Relaxed structures: SrAuIn2Ge

A uniaxial stress strained SrAuIn2Ge along [110]. Positive strain is tensile. Indices refer to the conventional cell of the ordered crystal (I4mm). The atoms and the rest of the lattice relaxed, so that the only stress is the imposed one.

SrAuIn2Ge (I4mm), relaxed in rVV10 (VASP):
{"group": "I4mm", "cell": {"a": 4.625, "c": 12.274}, "sites": [["Au", "2a", 0, 0, 0.6093], ["Ge", "2a", 0, 0, 0.4003], ["In", "4b", 0, 0.5, 0.2502], ["Sr", "2a", 0, 0, 0.0029]]}

SrAuIn2Ge (I4mm), relaxed in OFR2 (VASP):
{"group": "I4mm", "cell": {"a": 4.52, "c": 11.805}, "sites": [["Au", "2a", 0, 0, 0.6127], ["Ge", "2a", 0, 0, 0.4006], ["In", "4b", 0, 0.5, 0.2498], ["Sr", "2a", 0, 0, 0.9999]]}

SrAuIn2Ge (I4mm), relaxed in HSE03 (our DFT code):
{"group": "I4mm", "cell": {"a": 4.571, "c": 11.899}, "sites": [["Au", "2a", 0, 0, 0.612], ["Ge", "2a", 0, 0, 0.4001], ["In", "4b", 0, 0.5, 0.2503], ["Sr", "2a", 0, 0, 0]]}

SrAuIn2Ge (I4mm), relaxed in LDA (SIESTA):
{"group": "I4mm", "cell": {"a": 4.464, "c": 11.733}, "sites": [["Au", "2a", 0, 0, 0.6118], ["Ge", "2a", 0, 0, 0.4], ["In", "4b", 0, 0.5, 0.2501], ["Sr", "2a", 0, 0, 0.0009]]}

SrAuIn2Ge (I4mm), -0.5% uniaxial strain along [110], relaxed in r2SCAN (our DFT code):
{"group": "Fmm2", "cell": {"a": 6.406, "b": 6.448, "c": 11.892}, "sites": [["Au", "4a", 0, 0, 0.3876], ["Ge", "4a", 0, 0, 0.5994], ["In", "8b", 0.25, 0.25, 0.2502], ["Sr", "4a", 0, 0, 0.9999]]}

SrAuIn2Ge (I4mm), -0.5% uniaxial strain along [110], relaxed in PBEsol (our DFT code):
{"group": "Fmm2", "cell": {"a": 6.356, "b": 6.396, "c": 11.808}, "sites": [["Au", "4a", 0, 0, 0.3879], ["Ge", "4a", 0, 0, 0.5991], ["In", "8b", 0.25, 0.25, 0.2499], ["Sr", "4a", 0, 0, 0.0005]]}

SrAuIn2Ge (I4mm), -0.5% uniaxial strain along [110], relaxed in rVV10 (VASP):
{"group": "Fmm2", "cell": {"a": 6.508, "b": 6.551, "c": 12.289}, "sites": [["Au", "4a", 0, 0, 0.3909], ["Ge", "4a", 0, 0, 0.5996], ["In", "8b", 0.25, 0.25, 0.2498], ["Sr", "4a", 0, 0, 0.9971]]}

SrAuIn2Ge (I4mm), -0.5% uniaxial strain along [110], relaxed in OFR2 (VASP):
{"group": "Fmm2", "cell": {"a": 6.36, "b": 6.402, "c": 11.821}, "sites": [["Au", "4a", 0, 0, 0.3876], ["Ge", "4a", 0, 0, 0.5994], ["In", "8b", 0.25, 0.25, 0.2501], ["Sr", "4a", 0, 0, 0]]}

SrAuIn2Ge (I4mm), -0.5% uniaxial strain along [110], relaxed in r2SCAN+SOC (our DFT code):
{"group": "Fmm2", "cell": {"a": 6.401, "b": 6.443, "c": 11.851}, "sites": [["Au", "4a", 0, 0, 0.3871], ["Ge", "4a", 0, 0, 0.5991], ["In", "8b", 0.25, 0.25, 0.2505], ["Sr", "4a", 0, 0, 0.0001]]}

SrAuIn2Ge (I4mm), -0.5% uniaxial strain along [110], relaxed in HSE06 (our DFT code):
{"group": "Fmm2", "cell": {"a": 6.422, "b": 6.464, "c": 11.899}, "sites": [["Au", "4a", 0, 0, 0.3881], ["Ge", "4a", 0, 0, 0.5999], ["In", "8b", 0.25, 0.25, 0.2496], ["Sr", "4a", 0, 0, 0]]}

SrAuIn2Ge (I4mm), -0.5% uniaxial strain along [110], relaxed in HSE03 (our DFT code):
{"group": "Fmm2", "cell": {"a": 6.432, "b": 6.474, "c": 11.913}, "sites": [["Au", "4a", 0, 0, 0.3881], ["Ge", "4a", 0, 0, 0.5998], ["In", "8b", 0.25, 0.25, 0.2497], ["Sr", "4a", 0, 0, 0.9999]]}

SrAuIn2Ge (I4mm), -0.5% uniaxial strain along [110], relaxed in LDA (SIESTA):
{"group": "Fmm2", "cell": {"a": 6.282, "b": 6.322, "c": 11.749}, "sites": [["Au", "4a", 0, 0, 0.3884], ["Ge", "4a", 0, 0, 0.6], ["In", "8b", 0.25, 0.25, 0.2499], ["Sr", "4a", 0, 0, 0.999]]}

SrAuIn2Ge (I4mm), +0.5% uniaxial strain along [110], relaxed in r2SCAN (our DFT code):
{"group": "Fmm2", "cell": {"a": 6.43, "b": 6.471, "c": 11.862}, "sites": [["Au", "4a", 0, 0, 0.6128], ["Ge", "4a", 0, 0, 0.4005], ["In", "8b", 0.25, 0.25, 0.2497], ["Sr", "4a", 0, 0, 0]]}

SrAuIn2Ge (I4mm), +0.5% uniaxial strain along [110], relaxed in PBEsol (our DFT code):
{"group": "Fmm2", "cell": {"a": 6.38, "b": 6.42, "c": 11.775}, "sites": [["Au", "4a", 0, 0, 0.6126], ["Ge", "4a", 0, 0, 0.4007], ["In", "8b", 0.25, 0.25, 0.25], ["Sr", "4a", 0, 0, 0.9994]]}

SrAuIn2Ge (I4mm), +0.5% uniaxial strain along [110], relaxed in rVV10 (VASP):
{"group": "Fmm2", "cell": {"a": 6.531, "b": 6.573, "c": 12.261}, "sites": [["Au", "4a", 0, 0, 0.6094], ["Ge", "4a", 0, 0, 0.4002], ["In", "8b", 0.25, 0.25, 0.2501], ["Sr", "4a", 0, 0, 0.0029]]}

SrAuIn2Ge (I4mm), +0.5% uniaxial strain along [110], relaxed in r2SCAN+SOC (our DFT code):
{"group": "Fmm2", "cell": {"a": 6.425, "b": 6.466, "c": 11.822}, "sites": [["Au", "4a", 0, 0, 0.6133], ["Ge", "4a", 0, 0, 0.4008], ["In", "8b", 0.25, 0.25, 0.2494], ["Sr", "4a", 0, 0, 0.9998]]}

SrAuIn2Ge (I4mm), +0.5% uniaxial strain along [110], relaxed in HSE06 (our DFT code):
{"group": "Fmm2", "cell": {"a": 6.445, "b": 6.486, "c": 11.872}, "sites": [["Au", "4a", 0, 0, 0.6122], ["Ge", "4a", 0, 0, 0.4], ["In", "8b", 0.25, 0.25, 0.2503], ["Sr", "4a", 0, 0, 0]]}

SrAuIn2Ge (I4mm), +0.5% uniaxial strain along [110], relaxed in HSE03 (our DFT code):
{"group": "Fmm2", "cell": {"a": 6.456, "b": 6.497, "c": 11.886}, "sites": [["Au", "4a", 0, 0, 0.6122], ["Ge", "4a", 0, 0, 0.4001], ["In", "8b", 0.25, 0.25, 0.2502], ["Sr", "4a", 0, 0, 0]]}

SrAuIn2Ge (I4mm), +0.5% uniaxial strain along [110], relaxed in LDA (SIESTA):
{"group": "Fmm2", "cell": {"a": 6.305, "b": 6.345, "c": 11.716}, "sites": [["Au", "4a", 0, 0, 0.612], ["Ge", "4a", 0, 0, 0.3999], ["In", "8b", 0.25, 0.25, 0.25], ["Sr", "4a", 0, 0, 0.0009]]}

SrAuIn2Ge (I4mm), +1% uniaxial strain along [110], relaxed in r2SCAN (our DFT code):
{"group": "Fmm2", "cell": {"a": 6.422, "b": 6.503, "c": 11.848}, "sites": [["Au", "4a", 0, 0, 0.6131], ["Ge", "4a", 0, 0, 0.4004], ["In", "8b", 0.25, 0.25, 0.2497], ["Sr", "4a", 0, 0, 0]]}

SrAuIn2Ge (I4mm), +1% uniaxial strain along [110], relaxed in PBEsol (our DFT code):
{"group": "Fmm2", "cell": {"a": 6.373, "b": 6.452, "c": 11.759}, "sites": [["Au", "4a", 0, 0, 0.6128], ["Ge", "4a", 0, 0, 0.4007], ["In", "8b", 0.25, 0.25, 0.25], ["Sr", "4a", 0, 0, 0.9994]]}

SrAuIn2Ge (I4mm), +1% uniaxial strain along [110], relaxed in rVV10 (VASP):
{"group": "Fmm2", "cell": {"a": 6.521, "b": 6.606, "c": 12.246}, "sites": [["Au", "4a", 0, 0, 0.6096], ["Ge", "4a", 0, 0, 0.4001], ["In", "8b", 0.25, 0.25, 0.2501], ["Sr", "4a", 0, 0, 0.0029]]}

SrAuIn2Ge (I4mm), +1% uniaxial strain along [110], relaxed in OFR2 (VASP):
{"group": "Fmm2", "cell": {"a": 6.374, "b": 6.456, "c": 11.773}, "sites": [["Au", "4a", 0, 0, 0.6131], ["Ge", "4a", 0, 0, 0.4005], ["In", "8b", 0.25, 0.25, 0.2497], ["Sr", "4a", 0, 0, 0.9998]]}

SrAuIn2Ge (I4mm), +1% uniaxial strain along [110], relaxed in r2SCAN+SOC (our DFT code):
{"group": "Fmm2", "cell": {"a": 6.416, "b": 6.498, "c": 11.807}, "sites": [["Au", "4a", 0, 0, 0.6136], ["Ge", "4a", 0, 0, 0.4008], ["In", "8b", 0.25, 0.25, 0.2494], ["Sr", "4a", 0, 0, 0.9997]]}

SrAuIn2Ge (I4mm), +1% uniaxial strain along [110], relaxed in HSE06 (our DFT code):
{"group": "Fmm2", "cell": {"a": 6.437, "b": 6.519, "c": 11.859}, "sites": [["Au", "4a", 0, 0, 0.6124], ["Ge", "4a", 0, 0, 0.4], ["In", "8b", 0.25, 0.25, 0.2502], ["Sr", "4a", 0, 0, 0]]}

SrAuIn2Ge (I4mm), +1% uniaxial strain along [110], relaxed in HSE03 (our DFT code):
{"group": "Fmm2", "cell": {"a": 6.448, "b": 6.529, "c": 11.871}, "sites": [["Au", "4a", 0, 0, 0.6124], ["Ge", "4a", 0, 0, 0.4], ["In", "8b", 0.25, 0.25, 0.2502], ["Sr", "4a", 0, 0, 0]]}

SrAuIn2Ge (I4mm), +1% uniaxial strain along [110], relaxed in LDA (SIESTA):
{"group": "Fmm2", "cell": {"a": 6.298, "b": 6.377, "c": 11.699}, "sites": [["Au", "4a", 0, 0, 0.6122], ["Ge", "4a", 0, 0, 0.3999], ["In", "8b", 0.25, 0.25, 0.2499], ["Sr", "4a", 0, 0, 0.0008]]}

SrAuIn2Ge (I4mm), +1% uniaxial strain along [110], other dimensions held, relaxed in r2SCAN (our DFT code):
{"group": "Fmm2", "cell": {"a": 6.439, "b": 6.503, "c": 11.878}, "sites": [["Au", "4a", 0, 0, 0.613], ["Ge", "4a", 0, 0, 0.4005], ["In", "8b", 0.25, 0.25, 0.2496], ["Sr", "4a", 0, 0, 0.0001]]}

SrAuIn2Ge (I4mm), +1% uniaxial strain along [110], other dimensions held, relaxed in PBEsol (our DFT code):
{"group": "Fmm2", "cell": {"a": 6.388, "b": 6.452, "c": 11.792}, "sites": [["Au", "4a", 0, 0, 0.6127], ["Ge", "4a", 0, 0, 0.4008], ["In", "8b", 0.25, 0.25, 0.2499], ["Sr", "4a", 0, 0, 0.9995]]}

SrAuIn2Ge (I4mm), +1% uniaxial strain along [110], other dimensions held, relaxed in rVV10 (VASP):
{"group": "Fmm2", "cell": {"a": 6.541, "b": 6.606, "c": 12.275}, "sites": [["Au", "4a", 0, 0, 0.6095], ["Ge", "4a", 0, 0, 0.4002], ["In", "8b", 0.25, 0.25, 0.25], ["Sr", "4a", 0, 0, 0.003]]}

SrAuIn2Ge (I4mm), +1% uniaxial strain along [110], other dimensions held, relaxed in OFR2 (VASP):
{"group": "Fmm2", "cell": {"a": 6.392, "b": 6.456, "c": 11.806}, "sites": [["Au", "4a", 0, 0, 0.613], ["Ge", "4a", 0, 0, 0.4006], ["In", "8b", 0.25, 0.25, 0.2496], ["Sr", "4a", 0, 0, 0.9999]]}

SrAuIn2Ge (I4mm), +1% uniaxial strain along [110], other dimensions held, relaxed in r2SCAN+SOC (our DFT code):
{"group": "Fmm2", "cell": {"a": 6.433, "b": 6.498, "c": 11.838}, "sites": [["Au", "4a", 0, 0, 0.6135], ["Ge", "4a", 0, 0, 0.4009], ["In", "8b", 0.25, 0.25, 0.2493], ["Sr", "4a", 0, 0, 0.9998]]}

SrAuIn2Ge (I4mm), +1% uniaxial strain along [110], other dimensions held, relaxed in HSE06 (our DFT code):
{"group": "Fmm2", "cell": {"a": 6.454, "b": 6.519, "c": 11.888}, "sites": [["Au", "4a", 0, 0, 0.6124], ["Ge", "4a", 0, 0, 0.4], ["In", "8b", 0.25, 0.25, 0.2502], ["Sr", "4a", 0, 0, 0.0001]]}

SrAuIn2Ge (I4mm), +1% uniaxial strain along [110], other dimensions held, relaxed in HSE03 (our DFT code):
{"group": "Fmm2", "cell": {"a": 6.465, "b": 6.529, "c": 11.901}, "sites": [["Au", "4a", 0, 0, 0.6124], ["Ge", "4a", 0, 0, 0.4001], ["In", "8b", 0.25, 0.25, 0.2501], ["Sr", "4a", 0, 0, 0.0001]]}

SrAuIn2Ge (I4mm), +1% uniaxial strain along [110], other dimensions held, relaxed in LDA (SIESTA):
{"group": "Fmm2", "cell": {"a": 6.314, "b": 6.377, "c": 11.733}, "sites": [["Au", "4a", 0, 0, 0.6122], ["Ge", "4a", 0, 0, 0.3999], ["In", "8b", 0.25, 0.25, 0.2499], ["Sr", "4a", 0, 0, 0.001]]}
